Relaxed structures: amorphous SiO2/HfO2 with an oxide layer of 50% Ta and 50% Tm

Each slab has the added oxide between SiO2 below and HfO2 above. Learned potentials melted, quenched and relaxed it. DFT then relaxed only its middle, for up to 12 steps.

A slab (Hf24O112Si24Ta4Tm4), relaxed in r2SCAN:
168
Lattice="10.5 0 0 0 10.5 0 0 0 29" pbc="T T F"
O 1.002 2.716 5.119
O 2.278 7.878 5.141
O 2.104 0.169 5.182
O 9.487 4.816 5.236
O 1.642 5.239 5.248
O 3.65 2.209 5.384
O 10.461 9.365 5.444
Si 2.14 1.703 5.734
Si 0.465 4.179 5.661
Si 1.547 9.244 5.723
O 4.192 6.049 5.826
Si 2.596 6.413 5.846
O 9.032 7.354 5.827
O 7.857 9.764 5.79
O 6.905 5.936 5.884
O 5.622 3.816 5.983
Si 8.516 5.862 6.097
O 6.033 1.217 6.156
Si 4.952 2.414 6.332
Si 9.152 8.893 6.255
Si 5.515 5.344 6.499
Si 6.982 0.121 6.858
O 0.287 3.91 7.251
O 1.738 9.137 7.326
O 2.01 1.713 7.37
O 2.138 6.531 7.401
O 8.753 5.523 7.661
O 6.092 9.52 7.688
O 8.085 0.843 7.842
O 4.447 2.524 7.882
O 9.304 9.105 7.891
O 5.449 5.414 8.135
O 3.814 0.083 8.25
Si 2.284 7.912 8.223
Si 3.244 1.565 8.412
Si 9.769 4.477 8.352
O 3.886 8.082 8.472
Si 4.805 9.402 8.659
O 8.949 3.144 8.936
Si 8.867 10.345 8.885
O 1.405 8.071 9.568
Si 5.823 5.298 9.694
O 10.296 10.409 9.684
O 9.929 5.036 9.909
O 3.028 1.86 9.994
O 7.241 4.681 10.128
O 7.757 10.297 10.072
O 5.301 9.42 10.191
O 4.602 4.401 10.285
Si 8.688 3.945 10.36
Si 0.474 9.101 10.41
O 5.727 6.722 10.509
O 5.518 1.327 10.908
Si 6.367 10.421 10.886
O 9.772 8.175 11.033
Si 3.987 1.713 11.315
O 1.343 9.645 11.634
O 8.773 3.232 11.766
Si 4.243 4.505 11.856
Si 5.76 6.768 12.141
O 2.982 5.445 12.185
O 3.249 0.68 12.338
O 3.978 2.996 12.306
O 6.768 9.992 12.374
O 5.525 5.197 12.628
O 7.266 7.218 12.583
Ta 9.116 7.484 12.644
Si 1.65 0.325 12.684
O 0.594 1.499 12.683
O 4.569 7.586 12.855
O 9.689 5.844 13.247
O 1.367 7.489 13.428
Tm 9.441 2.408 13.561
Ta 2.949 6.689 13.671
Si 6.786 0.166 13.87
O 5.617 1.213 14.018
O 9.471 8.536 14.08
O 8.25 0.727 14.229
O 1.935 10.337 14.208
Tm 3.715 1.034 14.749
O 0.357 3.76 14.824
O 2.527 5.307 14.914
O 6.499 9.328 14.863
O 8.167 4.186 15.035
Hf 9.764 5.48 15.198
O 3.256 8.036 15.162
O 2.814 2.714 15.399
O 5.506 6.461 15.393
Tm 1.141 8.728 15.378
Si 1.859 3.949 15.561
Ta 6.752 5.168 15.889
O 8.145 6.649 15.857
Tm 8.371 8.937 15.921
Hf 5.01 8.369 15.969
O 5.628 3.669 16.125
O 0.275 6.878 16.204
O 10.167 10.1 16.19
O 4.386 10.275 16.446
O 1.403 4.24 17.086
O 6.567 8.951 17.654
O 4.152 7.706 17.786
O 1.352 8.718 17.8
O 1.367 1.439 17.936
O 6.75 5.203 17.862
O 9.181 8.558 17.941
O 6.663 1.584 17.965
O 9.377 1.728 17.977
O 9.589 5.073 18.011
Hf 5.463 3.32 18.069
Hf 10.459 10.426 18.115
Hf 5.291 0.098 18.252
Hf 10.421 6.973 18.256
Hf 0.19 3.253 18.356
O 4.152 1.909 18.496
O 4.134 4.718 18.621
Ta 4.787 6.403 18.97
O 3.741 10.129 19.438
Hf 2.511 1.425 19.549
Hf 7.993 1.65 19.52
Hf 8.068 5.068 19.548
Hf 2.486 8.529 19.511
Hf 7.777 8.671 19.458
O 8.982 10.344 19.631
O 8.899 6.897 19.711
O 9.111 3.374 19.842
O 1.35 3.117 19.939
O 6.542 3.434 19.869
O 6.418 6.857 19.906
O 1.09 7.038 19.854
O 1.237 10.27 19.958
O 6.467 10.326 19.962
O 3.704 7.003 20.24
O 2.396 1.61 21.635
O 7.643 1.605 21.623
O 2.399 5.107 21.642
O 7.646 5.112 21.626
O 2.396 8.602 21.635
O 7.644 8.604 21.63
O 5.116 1.598 21.824
O 10.371 1.608 21.825
O 5.121 5.101 21.832
O 10.373 5.105 21.829
O 5.12 8.599 21.83
O 10.371 8.606 21.823
Hf 0.989 3.356 22.124
Hf 6.232 3.35 22.107
Hf 0.99 6.855 22.12
Hf 6.238 6.851 22.118
Hf 0.987 10.355 22.115
Hf 6.234 10.351 22.113
Hf 3.652 1.597 23.22
Hf 8.899 1.605 23.209
Hf 3.655 5.098 23.225
Hf 8.899 5.105 23.212
Hf 3.652 8.597 23.221
Hf 8.902 8.605 23.212
O 2.36 3.35 23.599
O 4.803 3.345 23.643
O 7.607 3.357 23.575
O 10.047 3.354 23.645
O 4.803 6.847 23.648
O 2.36 6.857 23.597
O 7.609 6.856 23.591
O 10.049 6.857 23.639
O 4.803 10.347 23.645
O 2.36 10.354 23.587
O 7.608 10.361 23.581
O 10.049 10.355 23.638

A slab (Hf24O112Si24Ta4Tm4), relaxed in r2SCAN:
168
Lattice="10.5 0 0 0 10.5 0 0 0 30" pbc="T T F"
O 3.56 4.599 5.39
O 1.228 3.155 5.593
O 6.222 5.467 5.644
O 5.62 2.829 5.716
O 1.014 5.761 5.742
O 0.452 0.403 5.987
Si 5.069 4.354 6.036
Si 2.032 4.522 6.041
O 6.392 0.08 6.101
O 8.871 6.285 6.057
O 6.923 8.059 6.165
O 0.21 8.219 6.247
Si 7.275 6.494 6.399
Si 10.4 6.647 6.544
Si 0.953 1.858 6.553
Si 6.131 1.59 6.668
Si 10.399 9.663 6.92
Si 7.186 9.444 6.98
O 8.786 9.761 7.09
O 2.431 1.623 7.163
O 7.603 1.926 7.227
O 10.278 2.245 7.608
O 4.848 4.446 7.643
O 2.263 4.556 7.653
O 5.017 1.381 7.821
O 8.531 4.134 7.983
O 7.056 6.276 7.99
Si 8.781 2.547 8.115
O 0.083 6.417 8.154
Si 3.51 1.493 8.355
O 0.661 9.747 8.365
O 6.623 9.384 8.515
Si 3.548 4.322 8.612
Si 7.683 5.137 8.921
O 3.064 0.186 9.164
O 3.448 2.837 9.26
O 8.673 1.969 9.577
Si 9.853 6.799 9.574
O 8.957 8.196 9.579
Si 1.553 10.28 9.666
O 6.607 4.308 9.821
O 3.635 5.417 9.765
Si 7.504 8.957 9.864
O 8.709 5.74 9.988
O 0.932 1.082 10.445
O 0.538 6.461 10.629
O 6.456 8.062 10.716
O 0.414 3.669 10.788
O 1.76 9.111 10.773
O 7.881 10.264 10.755
Si 8.145 1.343 10.948
O 6.75 2.077 11.331
Si 6.37 3.672 11.307
Si 3.864 5.171 11.347
Si 0.396 2.194 11.524
Si 0.773 5.113 11.508
O 4.776 3.858 11.646
O 4.687 6.437 11.885
Si 5.377 7.891 11.904
O 4.176 8.971 11.884
O 9.376 1.694 11.966
O 2.377 4.969 11.96
Si 2.564 9.044 12.2
O 7.256 4.365 12.437
O 1.223 2.409 12.934
O 0.032 5.192 12.912
O 2.145 7.681 13.02
O 2.199 10.253 13.163
O 6.242 8.008 13.285
Tm 1.179 4.181 14.282
Tm 7.519 4.377 14.409
Tm 2.315 1.299 14.499
Si 2.201 7.172 14.546
O 2.841 5.667 14.611
O 5.513 5.848 14.606
Si 6.477 7.172 14.631
O 7.943 6.492 14.861
O 3.239 3.239 15.044
O 4.237 0.344 15.089
O 9.618 4.269 15.218
O 0.808 7.06 15.319
O 3.282 8.043 15.422
O 5.887 3.428 15.598
O 0.686 2.208 15.749
Ta 4.265 4.7 15.683
O 6.213 8.252 15.85
Tm 9.647 6.278 16.277
Ta 3.783 9.62 16.283
O 8.247 2.335 16.64
Ta 9.95 3.099 16.795
O 2.2 10.456 16.882
O 5.656 5.26 17.11
O 0.622 4.632 17.304
O 3.269 5.111 17.308
O 8.385 10.056 17.341
Hf 6.719 3.44 17.495
O 8.522 4.646 17.521
Ta 7.05 8.799 17.504
O 8.347 7.413 17.601
O 5.05 9.635 17.68
O 6.018 1.916 18.45
O 10.309 1.892 18.605
Hf 1.625 0.594 18.773
O 3.227 1.843 18.844
Hf 1.751 5.506 18.751
Hf 4.881 5.865 18.87
O 3.188 7.13 18.899
O 6.367 7.463 18.936
O 10.473 6.648 18.962
Hf 8.196 5.757 19.204
Hf 8.81 0.256 19.305
O 6.536 4.691 19.327
O 6.853 10.015 19.257
Hf 4.919 0.555 19.409
O 0.155 9.734 19.352
O 2.936 9.882 19.573
O 3.698 4.663 19.87
O 1.345 4.048 20.054
O 9.132 4.406 20.227
Hf 10.233 8.007 20.47
Hf 3.136 2.923 20.571
Hf 10.21 2.903 20.589
Hf 3.394 8.203 20.601
Hf 6.711 8.471 20.69
O 8.631 9.324 20.709
O 8.726 1.531 20.849
O 1.475 1.603 20.911
O 8.436 6.92 20.923
O 5.018 9.511 20.862
O 4.748 1.719 21.015
O 5.013 6.936 20.978
O 1.549 7.261 21.038
O 3.234 2.846 22.68
O 6.736 2.849 22.677
O 10.228 2.852 22.681
O 3.25 8.095 22.673
O 6.743 8.098 22.673
O 10.236 8.1 22.679
O 3.239 0.32 22.869
O 6.742 0.323 22.868
O 10.241 0.322 22.871
O 3.242 5.568 22.872
O 6.742 5.57 22.875
O 10.242 5.574 22.883
Hf 1.489 1.436 23.162
Hf 4.99 1.437 23.157
Hf 8.49 1.441 23.16
Hf 1.494 6.683 23.162
Hf 4.994 6.686 23.159
Hf 8.49 6.689 23.165
Hf 3.24 4.099 24.265
Hf 6.739 4.1 24.265
Hf 10.237 4.101 24.269
Hf 3.244 9.348 24.258
Hf 6.743 9.351 24.257
Hf 10.241 9.352 24.263
O 1.484 2.804 24.635
O 4.989 2.806 24.632
O 8.483 2.808 24.638
O 1.499 8.054 24.629
O 4.997 8.057 24.631
O 8.488 8.059 24.637
O 8.493 0.001 24.685
O 1.494 5.246 24.695
O 4.988 5.249 24.691
O 8.489 5.251 24.695
O 1.492 10.495 24.688
O 4.991 10.499 24.683

A slab (Hf24O112Si24Ta4Tm4), relaxed in r2SCAN:
168
Lattice="10.5 0 0 0 10.5 0 0 0 29" pbc="T T F"
O 8.038 7.598 5.153
O 1.297 8.131 5.239
O 9.515 9.741 5.176
O 1.598 0.231 5.403
O 1.614 5.299 5.356
O 8.597 4.931 5.539
O 6.602 9.758 5.632
O 2.584 2.646 5.653
Si 0.568 9.525 5.736
Si 8.099 9.102 5.783
O 4.185 0.449 6.114
Si 8.619 6.443 6.117
Si 1.216 6.733 6.08
Si 2.69 1.112 6.236
O 0.085 3.268 6.151
Si 1.607 3.85 6.161
O 10.165 6.702 6.519
Si 9.147 3.828 6.615
O 7.977 2.748 6.78
Si 5.559 10.349 6.772
O 2.138 6.81 7.415
O 8.351 9.051 7.395
O 0.426 9.484 7.363
O 6.371 1.012 7.519
O 7.773 6.522 7.49
O 2.039 4.202 7.679
O 2.243 1.185 7.805
O 9.152 0.88 7.98
Si 7.746 1.691 7.976
O 5.19 9.317 8.004
O 9.245 4.48 8.123
Si 9.56 9.828 8.15
Si 2.451 5.575 8.427
O 6.657 4.666 8.75
Si 8.066 5.465 8.67
O 4.051 5.562 8.673
O 4.364 2.276 9.071
Si 2.825 1.693 9.241
O 7.157 2.347 9.37
Si 5.405 5.43 9.507
Si 5.385 8.67 9.54
O 9.446 9.128 9.606
O 5.833 7.033 9.693
O 1.575 5.579 9.764
O 1.734 2.691 9.935
O 8.742 6.356 9.891
Si 5.638 2.614 10.039
O 6.501 9.605 10.293
O 2.706 0.642 10.466
Si 9.398 7.755 10.462
O 4.055 8.726 10.471
O 5.326 4.179 10.61
O 0.549 7.685 10.786
Si 1.487 6.4 11.121
O 5.692 1.53 11.252
Si 6.756 0.297 11.388
O 8.25 0.839 11.427
Si 1.71 1.762 11.362
O 2.98 6.686 11.626
O 0.619 0.624 11.937
Si 3.547 8.212 11.947
O 8.856 7.944 11.953
O 0.572 3.082 12.056
O 2.92 2.384 12.331
O 0.592 5.719 12.308
O 2.357 8.931 12.701
Tm 9.44 1.792 12.78
Tm 0.288 9.195 12.803
O 4.858 8.052 12.937
O 6.535 10.22 12.922
Si 0.701 4.283 13.081
Tm 8.738 6.274 13.468
Si 3.129 3.01 13.788
O 9.733 4.172 13.825
O 1.958 4.167 14.046
O 9.693 0.106 14.111
O 4.546 3.753 14.069
Ta 6.031 8.921 14.127
O 10.02 7.725 14.31
O 7.252 7.492 14.49
O 8.23 2.043 14.746
O 7.113 4.263 14.668
O 2.891 1.807 14.83
Si 5.629 4.016 15.256
O 4.861 9.807 15.262
O 8.926 5.85 15.693
Ta 8.856 0.589 15.78
Hf 8.816 3.88 15.779
O 7.467 9.648 15.752
Hf 8.91 7.888 15.958
Hf 3.938 0.883 16.175
O 5.545 2.606 16.191
O 5.353 5.334 16.174
O 10.068 2.145 16.397
O 10.035 9.593 16.405
O 2.994 10.064 17.379
O 2.996 2.024 17.624
O 7.698 3.759 17.552
O 10.223 4.421 17.633
O 10.174 7.295 17.644
O 5.426 0.66 17.692
O 7.569 7.649 17.672
O 5.063 7.782 17.748
O 8.051 0.828 17.759
O 2.22 7.297 17.848
Hf 0.967 2.585 17.92
O 2.19 4.407 17.86
Hf 5.985 5.993 17.936
Tm 1.045 9.188 17.85
Hf 6.282 9.366 18.1
Ta 6.247 2.371 18.202
Ta 0.975 5.879 18.333
O 0.59 0.694 18.43
O 5.363 4.043 18.359
Hf 3.381 0.612 19.232
Hf 8.81 4.178 19.297
Hf 8.836 7.597 19.34
Hf 3.618 7.788 19.293
Hf 9.256 0.645 19.407
Hf 3.59 3.989 19.355
O 4.535 5.962 19.395
O 10.01 2.59 19.469
O 9.965 9.223 19.466
O 4.771 9.509 19.507
O 4.788 2.149 19.589
O 7.418 5.828 19.59
O 10.02 5.873 19.701
O 7.441 9.309 19.724
O 2.176 2.438 19.837
O 7.443 2.448 19.756
O 2.222 9.348 19.797
O 2.089 5.833 19.879
O 3.324 0.623 21.436
O 8.575 0.623 21.441
O 3.322 4.123 21.438
O 8.574 4.123 21.442
O 3.324 7.623 21.435
O 8.576 7.622 21.441
O 0.796 0.623 21.629
O 6.046 0.623 21.633
O 0.794 4.124 21.633
O 6.044 4.121 21.632
O 0.795 7.623 21.632
O 6.048 7.622 21.632
Hf 1.91 2.374 21.92
Hf 7.162 2.373 21.925
Hf 1.909 5.874 21.919
Hf 7.161 5.871 21.923
Hf 1.911 9.373 21.917
Hf 7.162 9.372 21.922
Hf 4.574 0.621 23.022
Hf 9.827 0.621 23.024
Hf 4.573 4.12 23.023
Hf 9.824 4.122 23.026
Hf 4.574 7.622 23.02
Hf 9.825 7.623 23.025
O 0.472 2.371 23.446
O 3.279 2.374 23.395
O 5.721 2.372 23.45
O 8.531 2.375 23.4
O 0.472 5.873 23.447
O 3.278 5.877 23.393
O 5.719 5.87 23.445
O 8.529 5.874 23.399
O 0.473 9.373 23.445
O 3.28 9.376 23.392
O 5.721 9.371 23.445
O 8.53 9.375 23.398

A slab (Hf24O112Si24Ta4Tm4), relaxed in r2SCAN:
168
Lattice="10.5 0 0 0 10.5 0 0 0 29" pbc="T T F"
O 6.117 7.909 5.116
O 3.55 8.438 5.055
O 0.806 8.001 5.249
O 8.722 7.001 5.287
O 2.307 5.9 5.496
O 5.354 0.035 5.714
Si 2.321 7.546 5.677
Si 4.986 8.916 5.741
O 6.654 5.325 5.757
Si 7.18 6.887 5.847
O 6.625 2.439 6.118
Si 10.06 7.42 6.153
Si 6.469 0.862 6.639
O 7.717 10.283 6.582
O 0.992 3.598 6.69
Si 6.401 3.985 6.7
Si 1.484 5.181 6.744
O 0.138 6.085 6.914
O 9.618 8.591 7.205
O 4.889 4.062 7.269
O 7.299 7.582 7.332
O 2.421 7.739 7.292
O 4.834 8.659 7.347
Si 8.091 9.01 7.57
O 7.447 4.266 7.899
Si 1.266 2.675 8.024
O 2.571 5.163 7.97
O 0.709 1.144 8.137
Si 3.432 8.661 8.142
O 2.777 10.134 8.134
O 2.889 2.609 8.216
O 6.251 1.048 8.263
Si 3.678 4.028 8.336
Si 1.602 0.187 9.082
O 7.796 9.547 9.055
O 0.3 3.282 9.227
Si 7.707 4.976 9.319
Si 7.338 0.562 9.41
O 8.662 1.499 9.434
O 8.602 6.295 9.53
O 3.616 8.051 9.637
O 0.564 9.595 9.581
O 4.036 4.163 9.889
O 6.261 5.37 9.903
Si 9.509 2.735 10.077
O 8.459 3.922 10.266
O 2.22 0.82 10.447
O 6.584 0.491 10.847
Si 5.332 4.433 10.804
O 9.51 8.213 10.849
O 6.048 3.001 10.98
Si 8.756 6.846 11.066
Si 3.135 7.579 11.115
Si 0.348 9.004 11.059
O 2.825 5.999 11.404
O 1.729 8.289 11.463
O 9.935 2.329 11.576
Si 5.842 1.619 11.738
O 4.283 1.292 11.938
O 7.394 7.077 11.857
Si 2.69 1.173 11.953
O 9.84 5.963 11.957
O 5.098 5.06 12.265
O 4.262 7.803 12.282
O 10.476 9.958 12.301
O 1.902 2.535 12.384
Si 0.343 2.549 12.876
O 2.307 0.106 13.13
O 6.495 1.712 13.211
Ta 3.535 5.733 13.2
Tm 6.202 7.812 13.316
O 0.026 3.927 13.662
Ta 10.454 5.794 13.732
Si 0.755 10.376 13.66
O 1.719 6.38 13.77
O 0.082 1.353 13.936
O 3.405 4.117 14.108
O 8.882 6.842 14.254
O 6.444 9.781 14.31
Si 6.152 0.875 14.546
O 4.612 6.671 14.559
O 0.6 9.43 14.922
O 4.681 1.264 15.14
O 7.739 4.619 15.647
O 7.279 1.273 15.699
Hf 3.302 2.931 15.768
O 10.448 5.842 15.808
O 6.742 7.341 15.809
O 1.962 1.531 15.887
Ta 8.432 6.366 16.099
O 2.989 8.239 16.245
Ta 4.69 7.478 16.339
O 10.095 3.054 16.434
Tm 7.511 9.57 16.498
Hf 8.026 2.958 16.609
O 2.422 4.423 16.682
Tm 0.744 8.224 16.695
O 5.32 9.213 16.71
Tm 3.552 10.472 16.697
O 9.055 8.092 16.833
Hf 0.406 1.35 17.258
O 9.29 0.136 17.434
Hf 0.678 4.673 17.484
O 3.888 2.123 17.581
O 1.575 10.106 17.607
O 6.507 3.244 17.838
O 4.555 6.394 17.829
O 8.907 5.716 17.921
O 0.952 6.55 18.168
O 8.916 2.66 18.545
O 1.274 2.764 18.528
O 7.048 9.843 18.645
O 3.821 9.904 18.817
O 0.145 8.613 19.288
Hf 8.993 9.887 19.447
Hf 3.641 2.588 19.465
Hf 9.788 6.606 19.531
O 0.182 0.719 19.599
Hf 7.09 2.763 19.626
Hf 1.844 9.805 19.59
O 0.143 4.701 19.717
Hf 3.988 6.578 19.759
O 5.379 1.58 19.881
Hf 5.469 9.841 19.878
Hf 10.256 2.774 19.978
O 3.388 4.556 20.047
O 5.398 7.893 20.077
O 2.631 7.965 20.239
O 8.387 8.022 20.205
O 2.619 1.114 20.308
O 8.117 1.092 20.324
O 7.881 4.411 20.326
O 4.161 2.812 21.872
O 9.41 2.809 21.87
O 4.162 6.301 21.87
O 9.411 6.306 21.87
O 4.165 9.802 21.866
O 9.417 9.804 21.87
O 1.631 2.805 22.061
O 6.882 2.806 22.064
O 1.632 6.304 22.061
O 6.883 6.304 22.067
O 1.637 9.805 22.069
O 6.888 9.803 22.059
Hf 8 1.056 22.347
Hf 2.751 8.053 22.348
Hf 2.748 1.056 22.351
Hf 2.752 4.555 22.353
Hf 8.001 4.555 22.353
Hf 8.003 8.054 22.352
Hf 0.162 2.805 23.455
Hf 5.413 2.805 23.457
Hf 0.165 6.304 23.456
Hf 5.414 6.303 23.458
Hf 0.164 9.803 23.457
Hf 5.416 9.802 23.45
O 4.117 1.057 23.822
O 9.365 1.058 23.823
O 4.118 4.562 23.831
O 9.369 4.562 23.828
O 4.121 8.055 23.821
O 9.371 8.056 23.828
O 1.307 1.056 23.88
O 6.558 1.052 23.872
O 1.312 4.552 23.878
O 6.562 4.551 23.882
O 1.313 8.052 23.878
O 6.563 8.056 23.879

A slab (Hf24O112Si24Ta4Tm4), relaxed in r2SCAN:
168
Lattice="10.5 0 0 0 10.5 0 0 0 29" pbc="T T F"
O 10.174 3.996 5.021
O 0.719 6.55 5.089
O 10.313 9.225 5.182
O 7.575 3.194 5.323
O 9.475 1.37 5.412
O 2.319 4.42 5.399
O 6.128 1.006 5.499
Si 9.132 2.937 5.729
O 4.923 3.544 5.674
Si 0.816 5 5.653
Si 0.765 8.012 5.792
O 4.152 6.164 5.942
O 2.261 8.677 5.853
Si 6.217 2.586 6
Si 10.264 0.127 6.066
O 5.412 8.695 6.076
Si 3.755 4.588 6.172
O 3.888 0.28 6.252
O 1.303 0.606 6.282
Si 5.433 10.312 6.393
Si 2.505 10.096 6.655
Si 4.936 7.294 6.818
O 9.269 3.171 7.334
O 0.504 5.069 7.251
O 6.242 6.45 7.265
O 0.287 7.834 7.337
O 9.679 10.195 7.529
O 6.409 2.52 7.625
O 3.454 4.271 7.736
O 8.171 8.088 7.686
O 6.099 10.469 7.876
Si 9.75 4.507 8.119
O 4.032 7.667 8.122
Si 9.619 8.668 8.087
O 8.523 5.543 8.245
O 2.544 9.824 8.247
Si 7.463 6.754 8.258
Si 6.594 1.3 8.686
Si 3.211 8.618 9.146
O 8.091 0.971 9.255
O 2.054 2.905 9.3
Si 3.248 3.993 9.308
O 10.161 3.95 9.549
O 9.642 9.152 9.636
O 6.779 7.228 9.669
O 0.105 1.274 9.785
O 1.886 8.011 9.864
Si 9.339 0.255 9.999
O 5.803 1.359 10.09
Si 0.658 2.745 10.056
O 2.849 5.324 10.142
O 4.489 3.442 10.204
O 4.431 8.815 10.216
Si 5.666 7.809 10.742
O 0.337 6.12 11.025
O 3.31 1.283 11.119
Si 4.739 2.067 11.065
O 4.957 6.434 11.292
Si 1.25 7.456 11.255
O 9.243 0.135 11.619
O 0.705 3.345 11.584
Si 3.499 5.819 11.56
O 8.732 4.624 11.726
Si 10.364 4.77 11.786
O 0.369 8.523 12.044
O 6.303 8.551 11.989
O 2.54 7.018 12.135
O 1.228 0.417 12.544
Si 10.399 9.974 12.568
O 5.042 2.006 12.697
O 3.537 4.753 12.752
Ta 2.922 1.057 12.989
O 6.237 4.53 13.448
O 0.031 4.919 13.417
Ta 8.047 4.827 13.516
O 3.744 10.122 13.712
Tm 5.516 8.901 13.867
O 9.891 9.914 14.054
O 2.417 2.426 14.197
O 8.159 6.429 14.282
Hf 4.461 5.336 14.488
Hf 1.327 4.026 14.666
O 8.253 3.466 14.827
Tm 6.017 2.344 14.852
O 5.31 7.067 14.928
O 7.258 9.142 14.974
O 2.61 5.255 15.297
O 7.804 1.366 15.658
Hf 8.851 10.044 15.679
O 5.105 4.018 15.763
Si 9.047 2.519 16.029
O 10.362 3.788 16.019
O 5.015 0.867 16.052
Tm 7.447 7.246 16.142
O 10.131 1.248 16.183
O 9.513 8.148 16.346
O 6.597 8.859 17.55
O 8.7 2.92 17.632
O 6.236 6.213 17.697
O 3.532 2.506 17.79
O 6.104 2.564 17.798
O 8.84 6.146 17.808
O 0.833 6.269 17.771
O 8.862 10.014 17.833
Ta 4.824 1.076 17.889
Tm 4.908 4.416 17.946
O 3.668 6.306 17.875
O 0.881 9.57 17.856
O 3.956 9.665 17.967
O 0.764 2.669 18.134
Hf 10.245 4.468 18.141
Ta 10.288 7.856 18.091
Hf 10.355 0.869 18.289
Hf 4.992 7.838 18.288
O 6.362 0.693 19.252
Hf 7.482 2.611 19.318
Hf 7.515 9.548 19.278
Hf 2.324 2.69 19.433
Hf 7.515 6.051 19.381
Hf 2.343 6.179 19.371
Hf 2.417 9.648 19.374
O 6.447 4.369 19.552
O 1.172 4.531 19.588
O 1.209 7.914 19.588
O 9.045 7.951 19.628
O 1.274 0.816 19.711
O 3.747 0.957 19.786
O 8.953 1.068 19.805
O 3.66 4.381 19.795
O 8.971 4.373 19.771
O 6.4 7.806 19.8
O 3.704 7.926 19.885
O 2.583 2.668 21.476
O 7.833 2.67 21.481
O 2.574 6.154 21.479
O 7.824 6.154 21.481
O 2.581 9.658 21.478
O 7.833 9.658 21.479
O 5.108 2.663 21.673
O 10.357 2.66 21.671
O 5.1 6.162 21.68
O 10.351 6.157 21.675
O 5.103 9.659 21.674
O 10.357 9.655 21.667
Hf 3.992 0.913 21.962
Hf 9.244 0.907 21.961
Hf 3.987 4.411 21.966
Hf 9.234 4.407 21.966
Hf 3.987 7.91 21.966
Hf 9.239 7.906 21.963
Hf 1.324 2.659 23.059
Hf 6.575 2.662 23.063
Hf 1.319 6.155 23.063
Hf 6.571 6.16 23.066
Hf 1.323 9.655 23.058
Hf 6.573 9.659 23.061
O 2.615 0.911 23.427
O 7.867 0.912 23.427
O 2.611 4.408 23.437
O 7.861 4.411 23.442
O 2.611 7.907 23.434
O 7.863 7.908 23.432
O 0.176 0.905 23.486
O 5.427 0.911 23.489
O 0.169 4.406 23.492
O 5.42 4.411 23.495
O 0.172 7.908 23.491
O 5.422 7.914 23.496
